Relaxed structures: Im-3m W(110) on P4/mbm Ta3B2(110)

4 cells of W(110) on 1 of Ta3B2(110), with [001] along [001]; the film is strained by +3.8% and −2.4% in the plane and −0.2% along its normal. The learned potential PET-MAD placed the film on the substrate, for up to three pairs of terminations. DFT then relaxed up to 6 Å on each side of the interface, with the rest of the substrate held and the rest of the film rigid, and the same atoms of each slab alone.

The interface (B12Ta18W24), relaxed in r2SCAN+rVV10:
54
Lattice="3.2802 0 0 0 8.7244 0 0 0 38.4" pbc="T T F"
Ta 1.639 2.186 6.936
Ta 3.279 0 7.303
Ta 3.279 4.37 7.304
Ta 1.639 6.544 8.132
B 3.279 2.182 8.636
Ta 1.64 0.629 9.572
Ta 1.64 3.734 9.575
B 3.279 5.582 9.56
B 3.279 7.502 9.56
B 3.279 2.181 10.524
Ta 1.639 6.543 11.144
Ta 0 4.364 11.752
Ta 0.001 8.723 11.75
Ta 1.64 2.181 12.387
B 0 6.543 12.988
B 0 1.229 13.93
B 0 3.133 13.93
Ta 1.64 5.006 13.942
Ta 1.64 8.081 13.941
B 0 6.544 14.907
Ta 1.64 2.181 15.467
Ta 0 4.378 16.107
Ta 0 8.71 16.107
Ta 1.641 6.544 16.811
B 0 2.181 17.291
Ta 1.641 0.59 18.252
Ta 1.641 3.772 18.252
B 0.001 5.601 18.394
B 0.001 7.486 18.394
B 0.001 2.181 19.104
W 1.641 6.544 19.916
W 0.001 0.053 20.47
W 0.001 4.31 20.47
W 1.641 2.181 20.702
W 0.001 6.544 22.579
W 1.641 4.425 22.658
W 1.641 8.662 22.658
W 0.001 2.181 22.803
W 1.641 2.181 24.923
W 0.001 4.386 24.894
W 1.641 6.543 24.881
W 0.001 8.701 24.894
W 1.641 0 27.121
W 0.001 2.181 27.121
W 1.641 4.362 27.121
W 0.001 6.543 27.121
W 1.644 2.179 29.341
W 0.004 4.361 29.341
W 1.644 6.542 29.341
W 0.004 8.723 29.341
W 0.01 2.177 31.484
W 1.65 4.358 31.484
W 0.01 6.539 31.484
W 1.65 8.72 31.484

The strained slab of Im-3m W(110) alone (W24), relaxed in r2SCAN+rVV10:
24
Lattice="3.2802 0 0 0 8.7244 0 0 0 24" pbc="T T F"
W 0.007 0.002 6.522
W 1.647 2.183 6.522
W 0.007 4.364 6.522
W 1.647 6.545 6.522
W 1.643 0.001 8.668
W 0.003 2.183 8.668
W 1.643 4.364 8.668
W 0.003 6.545 8.668
W 0.003 0.002 10.895
W 1.643 2.183 10.895
W 0.003 4.364 10.895
W 1.643 6.545 10.895
W 1.642 0.003 13.115
W 0.002 2.184 13.115
W 1.642 4.365 13.115
W 0.002 6.546 13.115
W 0.005 0.001 15.335
W 1.645 2.182 15.335
W 0.005 4.363 15.335
W 1.645 6.544 15.335
W 0.011 2.179 17.478
W 1.651 4.36 17.478
W 0.011 6.541 17.478
W 1.651 8.722 17.478

The interface (B12Ta18W24), relaxed in r2SCAN+rVV10:
54
Lattice="3.2802 0 0 0 8.7244 0 0 0 38.4" pbc="T T F"
B 0.002 2.179 6.724
Ta 1.641 0.662 7.351
Ta 1.638 3.697 7.351
B 3.28 5.609 7.545
B 3.28 7.479 7.548
B 3.279 2.179 8.447
Ta 1.64 6.543 8.883
Ta 0.001 0.013 9.568
Ta 0 4.348 9.568
Ta 1.64 2.181 10.22
B 3.28 6.544 10.817
B 0 1.234 11.758
B 0 3.129 11.758
Ta 1.64 4.996 11.758
Ta 1.64 8.091 11.758
B 0 6.543 12.705
Ta 1.64 2.181 13.305
Ta 0 4.38 13.937
Ta 0 8.707 13.937
Ta 1.64 6.544 14.618
B 0 2.181 15.121
Ta 1.641 0.596 16.085
Ta 1.641 3.767 16.085
B 0 5.619 16.207
B 0 7.469 16.207
B 0.001 2.182 16.931
Ta 1.641 6.544 17.851
Ta 0.001 0.046 18.366
Ta 0.001 4.318 18.366
Ta 1.641 2.182 18.607
W 1.641 4.423 20.638
W 0.001 6.545 20.581
W 1.641 8.666 20.638
W 0.001 2.182 20.783
W 1.641 2.182 22.898
W 0.001 4.387 22.886
W 1.641 6.545 22.876
W 0.001 8.702 22.886
W 0.001 2.182 25.115
W 1.642 4.367 25.109
W 0.001 6.545 25.107
W 1.642 8.722 25.109
W 0.002 0.001 27.336
W 1.642 2.182 27.336
W 0.002 4.363 27.336
W 1.642 6.545 27.336
W 1.645 -0.001 29.557
W 0.004 2.18 29.557
W 1.645 4.362 29.557
W 0.004 6.543 29.557
W 1.651 2.178 31.7
W 0.011 4.359 31.7
W 1.651 6.54 31.7
W 0.011 8.721 31.7
